Relaxed structures from a DFT study of an O vacancy holding one H in amorphous In-Zn oxide (In:Zn = 1:5)

They can include metastable forms and reference structures, such as a clean host or a free molecule. Learned potentials proposed many of the starting structures, and made any amorphous part.

A periodic cell (HIn12O77Zn60, charge +1), relaxed in r2SCAN:
150
Lattice="12.1805 0 0 0 12.1805 0 0 0 12.1805" pbc="T T T"
Zn 1.109 12.02 0.235
O 4.825 10.496 0.269
O 9.337 1.512 0.449
O 0.843 1.808 0.729
Zn 5.056 2.671 0.732
Zn 6.601 10.752 0.863
O 8.737 7.081 1.014
Zn 9.063 9.152 0.964
O 4.238 0.941 1.236
In 1.225 4.17 1.151
O 1.118 6.297 1.164
Zn 3.028 6.614 1.23
Zn 10.732 6.987 1.25
Zn 7.669 0.98 1.281
O 11.189 3.941 1.279
O 11.045 9.016 1.397
In 11.029 1.822 1.473
O 3.37 3.592 1.484
O 4.104 8.181 1.565
O 1.781 10.874 1.645
O 6.158 5.568 1.678
Zn 0.917 9.083 1.68
Zn 3.599 10.105 1.713
Zn 7.676 4.26 1.808
O 6.668 2.551 1.85
O 7.339 9.241 1.886
Zn 2.648 1.788 1.987
Zn 7.062 7.266 2.149
O 9.468 11.453 2.578
O 6.735 11.94 2.569
Zn 4.642 4.679 2.719
Zn 4.893 0.152 3.004
O 10.931 6.441 3.076
Zn 10.792 10.104 3.101
Zn 10.649 4.496 3.152
O 0.966 4.255 3.253
O 3.301 5.929 3.263
Zn 0.76 6.321 3.257
O 1.648 8.194 3.288
O 10.927 1.862 3.515
O 8.703 4.188 3.492
Zn 3.683 7.836 3.507
In 7.863 10.437 3.612
O 3.882 10.761 3.565
Zn 1.876 11.301 3.597
O 1.973 1.145 3.652
Zn 6.538 2.209 3.761
Zn 9.575 0.555 4.042
O 7.462 6.917 4.058
Zn 9.46 7.127 4.142
O 0.187 10.416 4.121
O 5.715 3.948 4.199
O 9.443 9.105 4.206
In 0.539 2.636 4.471
Zn 7.251 5.081 4.606
O 4.978 1.046 4.846
O 7.962 1.556 4.931
Zn 2.572 5.14 4.963
O 4.557 8.223 5.145
O 11.107 4.044 5.174
In 0.966 8.591 5.241
O 0.974 6.376 5.326
O 6.742 10.04 5.313
Zn 4.719 10.239 5.259
Zn 6.505 7.987 5.366
In 9.3 3.09 5.496
O 2.673 3.19 5.62
O 9.993 11.709 5.59
In 2.909 1.009 5.671
Zn 4.697 3.575 5.797
O 2.098 11.226 5.782
O 9.983 6.959 6.05
In 12.086 11.523 5.972
O 0.504 1.383 6.112
Zn 9.802 9.076 6.117
Zn 6.381 0.964 6.248
O 8.029 4.525 6.409
O 4.043 5.363 6.359
In 11.646 5.573 6.525
O 11.733 9.352 6.575
Zn 3.778 7.276 6.693
O 2.18 8.367 6.965
O 7.134 7.616 7.14
O 5.717 2.611 7.213
O 4.723 10.494 7.248
Zn 2.818 10.232 7.321
Zn 6.921 10.214 7.304
O 9.889 2.23 7.412
In 9.296 0.098 7.482
Zn 2.35 3.275 7.638
In 8.653 6.238 7.57
O 7.214 0.022 7.708
Zn 11.875 2.255 7.68
O 0.59 4.075 7.74
O 2.973 1.252 7.778
O 9.094 9.967 7.784
Zn 7.278 3.511 7.964
O 11.328 11.801 8.01
Zn 4.811 5.04 8.204
Zn 11.076 9.954 8.344
O 10.626 5.724 8.396
O 4.4 6.938 8.54
Zn 1.049 8.388 8.597
Zn 4.615 1.807 8.707
O 6.704 5.263 8.922
O 1.638 10.39 8.861
O 3.714 3.641 9.011
Zn 1.963 0.193 9.09
In 6.306 7.532 9.097
O 6.65 9.658 9.249
Zn 4.859 10.508 9.255
O 0.528 1.501 9.351
Zn 9.323 2.653 9.384
Zn 0.183 4.835 9.505
O 1.29 6.679 9.636
O 8.601 7.4 9.613
Zn 8.572 9.477 9.648
O 9.234 0.594 9.701
O 11.533 8.75 9.677
Zn 7.135 0.225 9.835
Zn 11.301 0.246 9.841
Zn 10.587 7.093 9.762
O 5.143 0.294 9.858
Zn 3.18 7.173 9.994
O 10.931 3.439 10.307
O 3.862 9.053 10.281
Zn 7.112 3.772 10.394
Zn 2.213 9.995 10.738
Zn 3.362 4.247 10.816
Zn 0.446 2.487 10.954
O 2.449 11.962 11.002
O 1.43 4.133 11.182
O 6.249 7.322 11.266
O 5.404 3.776 11.363
Zn 8.185 7.064 11.438
O 9.362 9.887 11.362
Zn 0.764 6.968 11.509
Zn 11.416 9.669 11.518
Zn 4.284 0.025 11.643
O 3.624 6.079 11.596
O 10.994 6.39 11.557
O 11.501 11.687 11.612
Zn 9.362 11.932 11.631
Zn 10.359 4.548 11.786
O 7.346 12.03 11.794
Zn 4.908 8.612 11.911
O 1.087 8.892 11.886
Zn 5.511 5.655 12.016
O 8.403 4.035 12.081
H 8.671 3.074 12.177

A periodic cell (HIn12O77Zn60, charge +1), relaxed in HSE06:
150
Lattice="12.1805 0 0 0 12.1805 0 0 0 12.1805" pbc="T T T"
H 8.678 3.073 0.008
Zn 1.098 12.014 0.233
O 4.83 10.491 0.269
O 9.354 1.512 0.462
O 0.83 1.799 0.733
Zn 5.048 2.667 0.766
Zn 6.597 10.768 0.868
O 8.74 7.093 0.994
Zn 9.064 9.152 0.951
O 4.228 0.935 1.24
In 1.224 4.177 1.163
O 1.116 6.293 1.167
Zn 3.02 6.62 1.232
Zn 10.729 6.995 1.245
Zn 7.681 0.979 1.291
O 11.199 3.942 1.28
O 11.039 9.022 1.403
In 11.032 1.841 1.477
O 3.359 3.595 1.503
O 4.091 8.186 1.567
O 1.779 10.872 1.646
O 6.16 5.57 1.681
Zn 0.906 9.092 1.677
Zn 3.601 10.111 1.715
Zn 7.67 4.251 1.813
O 6.669 2.542 1.868
O 7.344 9.247 1.877
Zn 2.636 1.786 1.982
Zn 7.085 7.263 2.148
O 9.451 11.462 2.603
O 6.733 11.934 2.576
Zn 4.646 4.695 2.735
Zn 4.894 0.152 3.013
O 10.928 6.429 3.064
Zn 10.786 10.119 3.106
Zn 10.649 4.487 3.161
O 0.953 4.239 3.258
O 3.288 5.927 3.267
Zn 0.753 6.32 3.254
O 1.634 8.199 3.297
O 10.94 1.859 3.505
O 8.705 4.178 3.499
Zn 3.667 7.833 3.51
In 7.856 10.428 3.597
O 3.885 10.758 3.569
Zn 1.876 11.302 3.598
O 1.978 1.146 3.657
Zn 6.548 2.231 3.78
Zn 9.587 0.564 4.059
O 7.479 6.918 4.054
Zn 9.477 7.14 4.141
O 0.185 10.42 4.127
O 5.722 3.968 4.214
O 9.437 9.113 4.196
In 0.536 2.618 4.464
Zn 7.274 5.085 4.611
O 4.983 1.059 4.847
O 7.979 1.58 4.946
Zn 2.556 5.13 4.964
O 4.571 8.206 5.138
O 11.105 4.03 5.184
In 0.951 8.586 5.236
O 0.963 6.376 5.323
O 6.758 10.028 5.305
Zn 4.734 10.216 5.252
Zn 6.52 7.983 5.366
In 9.303 3.1 5.524
O 2.676 3.175 5.614
O 10.006 11.713 5.604
In 2.917 1.012 5.663
Zn 4.691 3.581 5.797
O 2.094 11.25 5.777
O 10.023 6.972 6.035
In 12.093 11.53 5.973
O 0.493 1.385 6.103
Zn 9.814 9.114 6.095
Zn 6.394 0.992 6.254
O 8.057 4.547 6.425
O 4.003 5.35 6.377
In 11.658 5.559 6.513
O 11.741 9.365 6.562
Zn 3.776 7.274 6.688
O 2.173 8.369 6.94
O 7.14 7.551 7.131
O 5.712 2.622 7.217
O 4.718 10.496 7.239
Zn 2.81 10.231 7.297
Zn 6.912 10.241 7.3
O 9.889 2.223 7.415
In 9.307 0.098 7.486
In 8.708 6.267 7.538
Zn 2.35 3.265 7.63
O 7.232 0.03 7.702
Zn 11.876 2.252 7.677
O 0.593 4.074 7.734
O 2.973 1.243 7.766
O 9.095 9.967 7.777
Zn 7.26 3.551 7.964
O 11.332 11.799 8.006
Zn 4.769 5.038 8.224
Zn 11.069 9.951 8.324
O 10.646 5.743 8.37
O 4.4 6.949 8.534
Zn 1.053 8.392 8.588
Zn 4.604 1.804 8.702
O 1.651 10.388 8.851
O 3.691 3.628 9.028
O 6.648 5.236 8.964
Zn 1.956 0.192 9.088
In 6.317 7.486 9.078
O 6.643 9.606 9.213
Zn 4.874 10.488 9.247
O 0.526 1.502 9.357
Zn 9.336 2.646 9.389
Zn 0.196 4.839 9.495
O 1.296 6.688 9.636
O 8.607 7.376 9.597
Zn 8.557 9.456 9.632
O 9.244 0.589 9.699
O 11.531 8.752 9.659
Zn 11.303 0.245 9.835
Zn 7.139 0.279 9.846
Zn 10.593 7.092 9.762
O 5.148 0.288 9.857
Zn 3.191 7.174 9.995
O 10.943 3.453 10.301
O 3.855 9.055 10.287
Zn 7.084 3.762 10.417
Zn 2.211 9.996 10.731
Zn 3.363 4.235 10.841
Zn 0.451 2.497 10.956
O 2.441 11.96 11.002
O 1.433 4.132 11.208
O 6.243 7.313 11.251
O 9.35 9.877 11.346
O 5.383 3.767 11.394
Zn 8.168 7.059 11.424
Zn 0.761 6.972 11.509
Zn 11.407 9.665 11.503
Zn 4.275 0.012 11.641
O 3.619 6.083 11.6
O 10.996 6.387 11.551
O 11.498 11.676 11.599
Zn 9.365 11.933 11.626
Zn 10.366 4.543 11.787
O 7.357 12.042 11.802
Zn 4.9 8.607 11.909
O 1.077 8.895 11.882
Zn 5.499 5.656 12.024
O 8.411 4.027 12.093

A periodic cell (HIn12O77Zn60, charge +1), relaxed in r2SCAN:
150
Lattice="12.1805 0 0 0 12.1805 0 0 0 12.1805" pbc="T T T"
O 4.876 10.505 0.233
Zn 1.172 11.974 0.243
O 9.473 1.431 0.334
O 0.884 1.758 0.765
Zn 6.629 10.879 0.845
Zn 4.993 2.69 0.861
Zn 9.012 9.101 0.869
O 8.693 7.157 1.031
Zn 7.752 1.091 1.144
In 1.228 4.143 1.226
O 1.102 6.267 1.219
Zn 10.681 6.962 1.243
O 4.268 0.925 1.285
O 11.186 3.867 1.337
Zn 2.998 6.652 1.284
O 11.074 8.98 1.358
In 11.059 1.723 1.492
O 6.808 2.716 1.627
O 3.35 3.56 1.63
Zn 7.752 4.514 1.631
O 4.137 8.199 1.566
O 1.837 10.823 1.64
O 6.118 5.681 1.707
Zn 0.961 9.045 1.654
Zn 3.691 10.147 1.719
O 7.325 9.341 1.871
Zn 2.644 1.723 2.037
Zn 7.033 7.374 2.179
O 6.82 12.086 2.54
O 9.553 11.539 2.599
Zn 4.686 4.708 2.762
Zn 10.827 10.112 3.008
Zn 4.996 0.251 3.105
O 10.866 6.351 3.056
Zn 10.555 4.396 3.185
O 1.024 4.27 3.341
O 3.349 5.962 3.258
Zn 0.673 6.335 3.264
O 1.665 8.18 3.288
O 8.574 4.169 3.424
O 10.945 1.905 3.528
Zn 7.107 2.56 3.54
Zn 3.715 7.864 3.517
In 7.897 10.526 3.571
O 3.946 10.799 3.553
Zn 1.909 11.251 3.583
O 1.935 1.085 3.681
Zn 9.658 0.578 4.111
O 7.456 6.956 4.09
Zn 9.46 7.163 4.102
O 9.446 9.132 4.109
O 0.192 10.408 4.096
O 5.793 3.912 4.176
In 0.551 2.616 4.497
Zn 7.252 5.136 4.67
O 4.887 0.964 4.947
Zn 2.525 5.087 4.864
O 8.048 1.638 4.954
O 11.067 4.043 5.199
O 4.559 8.264 5.169
In 1.013 8.592 5.243
O 0.976 6.38 5.308
O 6.784 10.071 5.3
Zn 4.733 10.293 5.265
Zn 6.513 8.047 5.397
O 2.632 3.132 5.606
O 9.989 11.63 5.616
In 2.878 0.924 5.701
Zn 4.643 3.456 5.651
In 9.334 3.098 5.758
O 2.112 11.114 5.798
O 10.041 7.004 5.985
Zn 9.827 9.238 5.993
In 12.117 11.47 5.967
O 0.496 1.33 6.116
Zn 6.41 1.032 6.165
O 4.012 5.311 6.273
O 8.035 4.577 6.522
In 11.681 5.582 6.523
O 11.742 9.321 6.54
Zn 3.77 7.218 6.649
O 2.186 8.307 6.998
O 5.619 2.593 7.152
O 7.007 7.436 7.166
Zn 6.898 10.358 7.286
O 4.746 10.5 7.269
Zn 2.854 10.154 7.365
In 9.351 0.029 7.535
O 9.974 2.157 7.52
In 8.763 6.399 7.511
O 7.263 0.11 7.649
Zn 2.336 3.255 7.609
Zn 11.96 2.18 7.728
O 2.917 1.217 7.794
O 0.577 4.046 7.75
O 9.093 9.893 7.76
Zn 7 3.655 7.98
O 11.403 11.697 7.999
Zn 4.709 4.985 8.097
Zn 11.067 9.844 8.314
O 10.652 5.758 8.378
O 4.407 6.862 8.529
Zn 1.049 8.333 8.637
Zn 4.569 1.798 8.67
H 6.335 5.007 8.751
O 1.672 10.319 8.904
O 3.661 3.628 9.009
Zn 1.994 0.134 9.127
In 6.212 7.699 9.102
O 6.687 9.728 9.206
Zn 4.915 10.618 9.287
O 0.543 1.439 9.414
Zn 9.62 2.43 9.543
O 7.651 2.587 9.5
Zn 0.18 4.826 9.519
O 1.306 6.62 9.644
O 8.514 7.285 9.593
Zn 8.576 9.422 9.648
O 9.398 0.421 9.697
O 11.511 8.675 9.687
Zn 7.174 0.564 9.788
Zn 11.429 0.046 9.854
O 5.153 0.357 9.855
Zn 10.521 7.036 9.851
Zn 3.187 7.163 9.988
O 3.974 9.024 10.234
O 11.012 3.459 10.371
Zn 3.324 4.256 10.814
Zn 2.303 9.935 10.761
Zn 0.503 2.452 11.001
Zn 7.062 3.564 10.985
O 2.519 11.91 11.013
O 6.228 7.266 11.203
O 1.44 4.11 11.259
O 9.38 9.871 11.327
Zn 8.121 6.632 11.449
O 5.244 3.813 11.474
Zn 0.78 6.878 11.534
Zn 11.464 9.586 11.527
O 3.538 6.109 11.62
O 11.011 6.318 11.588
O 11.607 11.568 11.631
Zn 9.377 11.859 11.594
Zn 4.34 0.064 11.658
O 7.341 12.13 11.729
Zn 10.289 4.446 11.87
O 8.317 4.682 11.911
Zn 4.957 8.612 11.926
O 1.167 8.806 11.87
Zn 5.394 5.716 12.089

A periodic cell (HIn12O77Zn60, charge +1), relaxed in HSE06:
150
Lattice="12.1805 0 0 0 12.1805 0 0 0 12.1805" pbc="T T T"
O 4.867 10.5 0.227
Zn 1.159 11.974 0.249
O 9.485 1.415 0.373
O 0.877 1.761 0.768
Zn 6.613 10.885 0.828
Zn 4.996 2.693 0.882
Zn 9.012 9.1 0.858
O 8.7 7.159 1.016
Zn 7.755 1.076 1.16
In 1.232 4.15 1.229
O 1.111 6.26 1.221
Zn 10.68 6.976 1.248
O 4.258 0.929 1.281
O 11.19 3.882 1.34
Zn 3.003 6.646 1.287
O 11.066 8.991 1.366
In 11.068 1.761 1.492
O 6.812 2.704 1.641
O 3.353 3.571 1.639
Zn 7.744 4.503 1.623
O 4.118 8.203 1.568
O 1.828 10.823 1.646
O 6.12 5.68 1.702
Zn 0.949 9.051 1.656
Zn 3.682 10.148 1.715
O 7.315 9.331 1.843
Zn 2.641 1.735 2.032
Zn 7.067 7.358 2.186
O 6.797 12.063 2.529
O 9.503 11.516 2.627
Zn 4.696 4.73 2.779
Zn 10.814 10.123 3.012
Zn 4.982 0.239 3.103
O 10.874 6.36 3.055
Zn 10.562 4.415 3.196
O 1.014 4.242 3.335
O 3.337 5.962 3.266
Zn 0.679 6.324 3.26
O 1.641 8.186 3.307
O 8.582 4.174 3.415
O 10.973 1.851 3.516
Zn 3.688 7.867 3.525
In 7.855 10.499 3.534
Zn 7.12 2.595 3.556
O 3.943 10.783 3.554
Zn 1.906 11.248 3.591
O 1.956 1.085 3.686
Zn 9.653 0.566 4.112
O 7.475 6.958 4.095
Zn 9.492 7.18 4.149
O 9.424 9.136 4.105
O 0.179 10.42 4.107
O 5.803 3.935 4.194
In 0.553 2.586 4.478
Zn 7.288 5.141 4.681
Zn 2.514 5.077 4.869
O 4.895 0.946 4.95
O 8.07 1.653 4.956
O 11.074 3.995 5.192
O 4.571 8.249 5.168
In 0.951 8.562 5.242
O 0.965 6.36 5.308
O 6.799 10.063 5.293
Zn 4.745 10.274 5.258
Zn 6.524 8.037 5.407
O 2.646 3.121 5.6
O 9.995 11.633 5.643
In 2.898 0.932 5.695
Zn 4.65 3.477 5.664
In 9.343 3.093 5.778
O 2.112 11.147 5.795
Zn 9.783 9.498 5.937
O 10.082 6.882 5.975
In 12.14 11.48 5.978
O 0.489 1.333 6.109
Zn 6.421 1.05 6.162
O 3.984 5.309 6.291
O 8.058 4.565 6.539
In 11.685 5.534 6.511
O 11.696 9.332 6.503
Zn 3.755 7.224 6.647
O 2.154 8.31 6.969
O 5.62 2.6 7.155
O 7.038 7.4 7.165
Zn 2.841 10.147 7.333
Zn 6.878 10.384 7.291
O 4.739 10.493 7.264
O 9.979 2.154 7.527
In 8.804 6.4 7.501
In 9.359 0.046 7.565
O 7.277 0.122 7.648
Zn 2.346 3.252 7.599
Zn 11.967 2.172 7.726
O 0.582 4.038 7.744
O 2.917 1.216 7.783
O 9.078 9.933 7.768
Zn 7.007 3.652 7.981
O 11.406 11.686 7.996
Zn 4.689 4.994 8.109
Zn 11.048 9.825 8.282
O 10.682 5.757 8.387
O 4.421 6.881 8.521
Zn 1.058 8.337 8.643
Zn 4.562 1.795 8.665
H 6.335 5.011 8.764
O 1.689 10.32 8.892
O 3.656 3.628 9.016
Zn 1.993 0.136 9.124
In 6.24 7.668 9.084
O 6.673 9.695 9.192
Zn 4.907 10.593 9.286
O 0.543 1.439 9.416
Zn 9.62 2.436 9.549
O 7.652 2.59 9.507
Zn 0.167 4.837 9.5
O 1.321 6.63 9.649
O 8.528 7.281 9.582
Zn 8.557 9.42 9.649
O 9.416 0.433 9.706
O 11.513 8.686 9.671
Zn 11.437 0.044 9.848
Zn 7.163 0.574 9.8
Zn 10.532 7.046 9.848
O 5.144 0.344 9.851
Zn 3.207 7.161 9.992
O 3.953 9.025 10.247
O 11.015 3.463 10.376
Zn 3.327 4.249 10.828
Zn 2.291 9.942 10.76
Zn 0.506 2.463 10.997
Zn 7.061 3.572 10.983
O 2.501 11.913 11.016
O 6.228 7.258 11.181
O 1.446 4.108 11.279
O 9.374 9.871 11.319
Zn 8.119 6.628 11.441
O 5.247 3.805 11.483
Zn 0.784 6.883 11.536
Zn 11.457 9.589 11.52
O 3.547 6.107 11.623
O 11.016 6.33 11.588
O 11.604 11.563 11.623
Zn 9.388 11.865 11.595
Zn 4.319 0.056 11.657
O 7.353 12.135 11.728
Zn 10.3 4.463 11.866
O 8.321 4.681 11.906
Zn 4.944 8.602 11.924
O 1.154 8.811 11.872
Zn 5.399 5.711 12.084
